La2Al2Pb3Ge (P3m1)

This crystal was derived from LaAlGe2 (P-3m1; itself a constructed crystal) by replacing 75% of the Ge by Pb in an ordered pattern.

The geometry is from PBEsol (our DFT code, 420 eV cutoff) under symmetry constraints. Values from the machine-learned potential SevenNet-0 and r2SCAN (our DFT code) follow a separate relaxation.

Computing times, on virtual CPUs of a shared AMD EPYC server
Method | k-points | One run
PBEsol (our DFT code) | 11×11×4 | 70 s on 1 CPU
r2SCAN (our DFT code) | 11×11×4 | 70 s on 1 CPU
SevenNet-0 | n/a | under 1 s on 1 CPU
One run is the wall time to compute the 8-atom cell from scratch, at fixed geometry with those k-points, plus any analysis of its bands, orbitals and charges, which differs between methods.

PBEsol: This metal's shear constants change too much with the k-mesh or smearing to give. The density of states is a broadened average over interpolated bands, and can be 20% or more from the value at the Fermi level itself. A review of the runs doubts the density of states and volume per atom from r2SCAN (our DFT code), as this method may have relaxed the cell to another structure than the given one.

The crystal is trigonal (P3m1). Its primitive cell in extended XYZ format, in Å:
8
Lattice="4.8413 0 0 -2.4206 4.1927 0 0 0 10.8352" pbc="T T T"
Al 0 2.795 3.859
Al 2.421 1.398 6.994
Pb 0 2.795 0.131
Pb 0 2.795 6.729
Pb 2.421 1.398 4.129
Ge 2.421 1.398 10.645
La 0 0 2.004
La 0 0 8.849

At 0 K, PBEsol finds no imaginary vibration at the zone centre, though r2SCAN finds it unstable against strain. Its PBEsol energy of mixing from LaAlGe2 and LaAlPb2 in the P-3m1 structure is +49 meV/atom.

Property | PBEsol | SevenNet-0 | r2SCAN
Formation energy (eV/atom) | −0.249 | −0.289 | −0.328
Volume per atom (Å³) | 27.49 | 28.55 | 28.63
Bulk modulus (GPa) | 52 | 43 | n/a
Density of states within 0.4 eV of E_F (states/eV per atom) | 0.52 | n/a | 0.44

It has no band gap in PBEsol. OFR2 in the program VASP has no result, as it failed a test of convergence.